Relaxed surfaces of YbNiSi2 (Cmcm)

Miller indices refer to the conventional cell with roughly a = 4.0 Å, b = 16.8 Å, c = 4.0 Å. A slab's termination, or an adsorbate's site, needn't be the most stable one. Unless it was free, the lattice is the bulk crystal's, which may come from another functional.

A (131) slab (10 Ni, 20 Si and 10 Yb atoms), relaxed in r2SCAN:
40
Lattice="5.5892 0 0 1.3082 9.1997 0 0 0 26.5974" pbc="T T F"
Ni 4.946 4.198 7.946
Si 6.314 8.133 8.022
Yb 2.096 5.452 8.194
Si 3.367 2.672 8.35
Si 0.953 2.666 8.375
Yb 3.48 9.112 8.443
Si 4.876 6.379 8.537
Ni 4.952 1.053 8.855
Ni 2.194 3.165 10.272
Si 3.537 6.946 10.489
Yb 4.976 4.179 10.639
Si 0.782 1.428 10.694
Si 3.626 1.444 10.734
Yb 6.317 7.923 11.006
Si 2.174 5.158 11.207
Ni 3.529 8.982 11.461
Ni 5.051 1.797 12.533
Si 6.362 5.698 13.007
Yb 2.237 2.839 13.135
Si 0.884 0.136 13.309
Si 3.634 0.154 13.289
Yb 3.59 6.651 13.462
Si 5.054 3.792 13.59
Ni 6.365 7.692 14.064
Ni 2.298 0.508 15.136
Si 3.653 4.332 15.39
Yb 5.099 1.567 15.591
Si 2.201 8.046 15.863
Si 5.045 8.062 15.904
Yb 0.851 5.311 15.959
Si 2.29 2.543 16.108
Ni 3.632 6.325 16.325
Ni 6.464 8.437 17.742
Si 0.95 3.111 18.06
Yb 2.347 0.378 18.154
Si 2.459 6.817 18.248
Si 4.874 6.824 18.222
Yb 3.731 4.038 18.403
Si 5.102 1.356 18.576
Ni 0.88 5.292 18.651

A (001) slab (6 Ni, 12 Si and 6 Yb atoms), relaxed in r2SCAN:
24
Lattice="3.9939 0 0 1.997 8.1897 0 0 0 25.0149" pbc="T T F"
Si 1.997 0.579 7.581
Ni 1.997 2.887 7.578
Si 3.994 4.032 7.576
Yb 1.997 6.434 7.556
Yb 3.994 1.724 9.54
Si 1.997 4.078 9.506
Ni 3.994 5.274 9.529
Si 3.994 7.54 9.555
Si 1.997 0.665 11.53
Ni 1.997 2.922 11.495
Si 3.994 4.101 11.527
Yb 1.997 6.423 11.529
Yb 3.994 1.767 13.485
Si 1.997 4.089 13.488
Ni 3.994 5.267 13.52
Si 3.994 7.524 13.485
Si 1.997 0.65 15.46
Ni 1.997 2.916 15.486
Si 3.994 4.111 15.509
Yb 1.997 6.465 15.475
Si 1.997 4.158 17.439
Ni 3.994 5.303 17.437
Si 3.994 7.611 17.434
Yb 3.994 1.756 17.459

A (110) slab (6 Ni, 12 Si and 6 Yb atoms), relaxed in r2SCAN:
24
Lattice="3.91 0 0 0 8.4296 0 0 0 26.0486" pbc="T T F"
Yb 0.977 6.589 7.737
Si 2.932 4.444 8.159
Ni 0.977 3.361 8.472
Si 0.977 1.116 8.732
Si 2.932 8.278 9.24
Ni 2.932 6.107 9.841
Si 0.977 4.915 10.147
Yb 2.932 2.62 10.612
Yb 0.977 7.683 11.498
Si 2.932 5.416 12.049
Ni 0.977 4.24 12.332
Si 0.977 2.073 12.867
Si 2.932 0.765 13.181
Ni 2.932 7.028 13.717
Si 0.977 5.853 14
Yb 2.932 3.585 14.55
Yb 0.977 0.219 15.436
Si 2.932 6.353 15.902
Ni 0.977 5.161 16.208
Si 0.977 2.99 16.809
Si 2.932 1.723 17.317
Ni 2.932 7.908 17.576
Si 0.977 6.824 17.889
Yb 2.932 4.679 18.311

A (100) slab (12 Ni, 24 Si and 12 Yb atoms), relaxed in r2SCAN:
48
Lattice="3.91 0 0 0 16.3793 0 0 0 25.2249" pbc="T T F"
Si 0.977 7.529 7.504
Si 2.932 8.851 7.504
Yb 0.977 1.97 7.63
Si 2.932 4.155 7.599
Si 0.977 12.224 7.599
Yb 2.932 14.409 7.63
Ni 0.977 5.269 7.664
Ni 2.932 11.11 7.664
Si 2.932 0.681 9.461
Si 0.977 15.698 9.461
Ni 2.932 2.915 9.611
Si 0.977 4.136 9.645
Yb 2.932 6.474 9.592
Yb 0.977 9.905 9.592
Si 2.932 12.243 9.645
Ni 0.977 13.464 9.611
Yb 0.977 1.746 11.571
Si 2.932 4.084 11.612
Ni 0.977 5.289 11.626
Ni 2.932 11.091 11.626
Si 0.977 12.295 11.612
Yb 2.932 14.633 11.571
Si 0.977 7.519 11.658
Si 2.932 8.861 11.658
Si 2.932 0.671 13.566
Ni 2.932 2.901 13.599
Si 0.977 4.106 13.613
Si 2.932 12.274 13.613
Ni 0.977 13.478 13.599
Si 0.977 15.708 13.566
Yb 2.932 6.444 13.654
Yb 0.977 9.936 13.654
Yb 0.977 1.716 15.632
Si 2.932 4.053 15.58
Ni 0.977 5.274 15.614
Ni 2.932 11.105 15.614
Si 0.977 12.326 15.58
Yb 2.932 14.664 15.632
Si 0.977 7.508 15.764
Si 2.932 8.871 15.764
Ni 2.932 2.92 17.561
Si 0.977 4.034 17.625
Yb 2.932 6.22 17.595
Yb 0.977 10.16 17.595
Si 2.932 12.345 17.625
Ni 0.977 13.459 17.561
Si 2.932 0.661 17.721
Si 0.977 15.718 17.721
